Relaxed structures from a DFT study of gaseous ZrCl4(NHMe2); name: tetrachloro(dimethylamine)zirconium

They can include metastable forms and fragments. An ion may have rearranged or come apart. Learned potentials proposed many of the starting structures.

The neutral form of ZrCl4(NHMe2) (2 C, 4 Cl, 7 H, 1 N and 1 Zr atoms, singlet), relaxed in ωB97X-D3(BJ):
15
pbc="F F F"
Zr 1.617 1.032 -0.335
Cl 3.409 2.325 -1.111
Cl 0.384 1.036 -2.342
Cl 0.99 2.406 1.465
Cl 2.843 -0.863 0.318
C -0.417 -1.6 -0.264
N -0.265 -0.3 0.424
C -1.557 0.419 0.45
H -1.223 -2.196 0.196
H -0.667 -1.415 -1.317
H 0.525 -2.161 -0.214
H 0.005 -0.488 1.387
H -2.348 -0.211 0.891
H -1.839 0.675 -0.581
H -1.458 1.342 1.033

The cation of ZrCl4(NHMe2) (2 C, 4 Cl, 7 H, 1 N and 1 Zr atoms, charge +1, doublet), relaxed in ωB97X-D3(BJ):
15
pbc="F F F"
Zr 2.812 1.263 -0.572
Cl 4.577 -0.001 -1.293
Cl 2.073 0.513 1.534
Cl 0.913 0.845 -1.867
Cl 3.291 3.498 -0.514
C -1.078 -1.814 0.003
N -0.889 -0.48 0.491
C -1.902 0.532 0.449
H -0.586 -2.528 0.682
H -2.146 -2.034 -0.117
H -0.572 -1.887 -0.981
H 0.039 -0.226 0.855
H -2.678 0.281 1.199
H -2.385 0.524 -0.543
H -1.469 1.513 0.675

The anion of ZrCl4(NHMe2) (2 C, 4 Cl, 7 H, 1 N and 1 Zr atoms, charge -1, doublet), relaxed in ωB97X-D3(BJ):
15
pbc="F F F"
Zr 0.309 -1.929 -0.038
Cl -1.487 -1.975 -1.727
Cl -0.179 -1.35 2.306
Cl 2.328 -1.422 -1.355
Cl 0.734 -4.309 0.447
C 1.007 1.302 0.285
N -0.043 0.479 -0.324
C -1.383 0.964 0.024
H 1.986 0.95 -0.064
H 0.955 1.181 1.377
H 0.888 2.375 0.036
H 0.062 0.5 -1.335
H -1.517 2.031 -0.242
H -2.133 0.357 -0.498
H -1.527 0.846 1.108

The neutral form of ZrCl3(NHMe2) (2 C, 3 Cl, 7 H, 1 N and 1 Zr atoms, doublet), relaxed in ωB97X-D3(BJ):
14
pbc="F F F"
Zr -1.182 1.215 1.086
Cl -0.339 -0.286 2.735
Cl -2.911 1.102 -0.558
Cl -0.958 3.437 1.847
C -0.342 -1.406 -0.571
N 0.068 0.012 -0.475
C 1.524 0.157 -0.283
H 0.186 -1.918 -1.392
H -0.107 -1.906 0.378
H -1.425 -1.458 -0.747
H -0.189 0.464 -1.35
H 1.788 1.224 -0.266
H 1.8 -0.289 0.683
H 2.087 -0.346 -1.088

The cation of ZrCl3(NHMe2) (2 C, 3 Cl, 7 H, 1 N and 1 Zr atoms, charge +1, singlet), relaxed in ωB97X-D3(BJ):
14
pbc="F F F"
Zr -1.161 1.025 1.061
Cl -0.675 -0.209 2.926
Cl -3.289 0.793 0.264
Cl -0.417 3.184 1.102
C -0.337 -1.334 -0.718
N 0.081 0.089 -0.53
C 1.527 0.212 -0.17
H 0.296 -1.817 -1.476
H -0.225 -1.871 0.235
H -1.387 -1.371 -1.043
H -0.063 0.578 -1.416
H 1.8 1.274 -0.098
H 1.7 -0.282 0.797
H 2.149 -0.274 -0.935

The anion of ZrCl3(NHMe2) (2 C, 3 Cl, 7 H, 1 N and 1 Zr atoms, charge -1, singlet), relaxed in ωB97X-D3(BJ):
14
pbc="F F F"
Zr -1.115 1.368 1.088
Cl 0.268 0.141 2.706
Cl -2.387 1.616 -1.025
Cl -2.138 3.082 2.465
C -0.413 -1.389 -0.458
N 0.136 -0.03 -0.482
C 1.598 -0.014 -0.432
H -0.002 -2.013 -1.276
H -0.17 -1.855 0.508
H -1.507 -1.338 -0.554
H -0.187 0.44 -1.323
H 1.949 1.025 -0.495
H 1.928 -0.424 0.533
H 2.041 -0.609 -1.255
